Relaxed crystal structures

PbAl4O7 (Pmn21), relaxed in r2SCAN:
{"group": "Pmn2_1", "cell": {"a": 12.742, "b": 5.165, "c": 4.938}, "sites": [["Al", "4b", 0.1199, 0.1733, 0], ["Al", "4b", 0.2475, 0.6739, 0.0133], ["Pb", "2a", 0, 0.6661, 0.3792], ["O", "2a", 0, 0.2992, 0.1125], ["O", "4b", 0.1312, 0.8441, 0.0843], ["O", "4b", 0.1389, 0.2187, 0.6588], ["O", "4b", 0.2212, 0.363, 0.1624]]}

Al4GeO7 (Pmn21), relaxed in r2SCAN:
{"group": "Pmn2_1", "cell": {"a": 12.469, "b": 5.145, "c": 4.98}, "sites": [["Al", "4b", 0.1212, 0.1667, 0], ["Al", "4b", 0.2412, 0.6728, 0.0138], ["Ge", "2a", 0, 0.6615, 0.2909], ["O", "2a", 0, 0.3267, 0.0824], ["O", "4b", 0.1147, 0.8288, 0.0789], ["O", "4b", 0.1564, 0.1745, 0.6705], ["O", "4b", 0.2195, 0.3639, 0.1714]]}

Al4SiO7 (Pmn21), relaxed in r2SCAN:
{"group": "Pmn2_1", "cell": {"a": 12.353, "b": 5.099, "c": 4.996}, "sites": [["Al", "4b", 0.1216, 0.1639, 0], ["Al", "4b", 0.2388, 0.6733, 0.0135], ["Si", "2a", 0, 0.6579, 0.256], ["O", "2a", 0, 0.3422, 0.0639], ["O", "4b", 0.1065, 0.8205, 0.0754], ["O", "4b", 0.1667, 0.1531, 0.6801], ["O", "4b", 0.2176, 0.3654, 0.1768]]}
